Relaxed structures: P-3m1 Ag2F(01-11) on F-43m CdSe(110)

3 cells of Ag2F(01-11) on 2 of CdSe(110), with [10-1-1] along [1-1-2]; the film is strained by −2.5% and −3.0% in the plane and +3.8% along its normal. The learned potential PET-MAD placed the film on the substrate, for up to three pairs of terminations. DFT then relaxed up to 6 Å on each side of the interface, with the rest of the substrate held and the rest of the film rigid, and the same atoms of each slab alone.

The interface (30 Ag, 22 Cd, 15 F and 22 Se atoms), relaxed in r2SCAN+rVV10:
89
Lattice="4.3211 6.1109 0 -4.3211 6.1109 0 0 0 48" pbc="T T F"
Se -2.155 7.804 6.879
Se 2.166 7.804 6.879
Cd 0.005 0.479 7.611
Cd 0.005 6.59 7.611
Cd -2.156 3.071 9.103
Cd 2.165 3.071 9.103
Se 0.004 4.597 9.273
Se 0.004 10.708 9.273
Se -2.156 7.685 11.341
Se 2.165 7.685 11.341
Cd 0.005 0.041 11.43
Cd 0.005 6.152 11.43
Cd -2.161 3.055 13.535
Cd 2.161 3.055 13.535
Se 0 4.583 13.535
Se 0 10.694 13.535
Cd 0 0 15.696
Cd 0 6.111 15.696
Se -2.161 7.639 15.696
Se 2.161 7.639 15.696
Cd -2.16 3.055 17.856
Cd 2.16 3.055 17.856
Se 0 4.583 17.856
Se 0 10.694 17.856
Cd 0 0 20.017
Cd 0 6.111 20.017
Se -2.161 7.639 20.017
Se 2.161 7.639 20.017
Cd -2.161 3.055 22.177
Cd 2.161 3.055 22.177
Se 0 4.583 22.177
Se 0 10.694 22.177
Cd 4.316 6.116 24.326
Cd -0.005 6.151 24.292
Se -2.18 7.652 24.339
Se 2.17 7.652 24.34
Se -0.01 10.634 26.441
Cd -2.12 3.086 26.486
Cd 2.102 3.085 26.485
Se -0.01 4.663 26.467
Cd -0.018 6.382 28.445
Cd -0.02 12.018 28.636
Se -2.3 7.738 28.678
Se 2.265 7.739 28.68
F -0.027 5.014 30.211
F -3.01 5.029 30.297
F 2.957 5.027 30.291
Ag -1.492 3.175 30.848
Ag 1.427 3.174 30.843
Ag -0.033 9.276 31.108
Ag -1.476 6.863 31.246
Ag 1.409 6.863 31.245
Ag -0.035 0.806 31.361
F -1.487 4.343 32.975
F 1.422 4.343 32.97
F -0.033 10.453 33.398
Ag -0.032 2.485 33.527
Ag -1.483 8.546 33.507
Ag 1.417 8.546 33.506
Ag -2.892 6.195 33.628
Ag -0.033 6.183 33.596
Ag 2.825 6.194 33.629
Ag -1.474 5.338 35.927
Ag 1.407 5.338 35.927
Ag -0.033 11.449 35.927
F -0.032 3.447 35.961
Ag -2.913 7.668 35.993
Ag -0.033 7.668 35.993
Ag 2.848 7.668 35.993
F -1.472 9.558 35.961
F 1.408 9.558 35.961
Ag -0.031 0.657 38.393
F -1.469 2.514 38.414
F 1.412 2.514 38.414
Ag -2.918 4.416 38.383
Ag -0.038 4.416 38.383
Ag 2.843 4.416 38.383
Ag -1.471 6.768 38.393
Ag 1.409 6.768 38.393
F -0.029 8.625 38.414
Ag -1.483 3.576 40.805
Ag 1.398 3.576 40.805
Ag -2.916 5.97 40.814
Ag -0.035 5.97 40.814
Ag 2.846 5.97 40.814
Ag -0.042 9.687 40.805
F -0.031 1.723 41.134
F -1.471 7.834 41.134
F 1.409 7.834 41.134

The strained slab of P-3m1 Ag2F(01-11) alone (30 Ag and 15 F atoms), relaxed in r2SCAN+rVV10:
45
Lattice="4.3211 6.1109 0 -4.3211 6.1109 0 0 0 24" pbc="T T F"
F -2.92 5.209 6.863
F -0.039 5.208 6.862
F 2.842 5.208 6.86
Ag -0.039 0.97 7.18
Ag -1.48 3.366 7.203
Ag 1.401 3.366 7.204
Ag -1.479 7.082 7.18
Ag 1.402 7.081 7.179
Ag -0.039 9.477 7.204
Ag -0.036 2.495 9.589
F -1.476 4.403 9.569
F 1.404 4.404 9.568
Ag -2.916 6.275 9.571
Ag -0.036 6.275 9.571
Ag 2.845 6.276 9.571
Ag -1.477 8.606 9.59
Ag 1.404 8.606 9.589
F -0.036 10.515 9.569
F -0.033 3.475 12
Ag -1.474 5.366 11.966
Ag 1.407 5.366 11.966
Ag -2.914 7.695 12.031
Ag -0.033 7.695 12.031
Ag 2.848 7.695 12.031
F -1.473 9.586 12
F 1.408 9.586 12
Ag -0.034 11.477 11.966
Ag -0.031 0.685 14.432
Ag -2.919 4.444 14.422
Ag -0.038 4.444 14.422
Ag 2.843 4.444 14.422
Ag -1.472 6.796 14.432
Ag 1.409 6.796 14.432
F -1.47 2.542 14.453
F 1.411 2.542 14.453
F -0.029 8.653 14.453
Ag -1.483 3.604 16.844
Ag 1.397 3.604 16.844
Ag -0.043 9.715 16.844
Ag -2.916 5.997 16.853
Ag -0.035 5.997 16.853
Ag 2.845 5.997 16.853
F -0.032 1.751 17.173
F -1.472 7.862 17.173
F 1.409 7.862 17.173
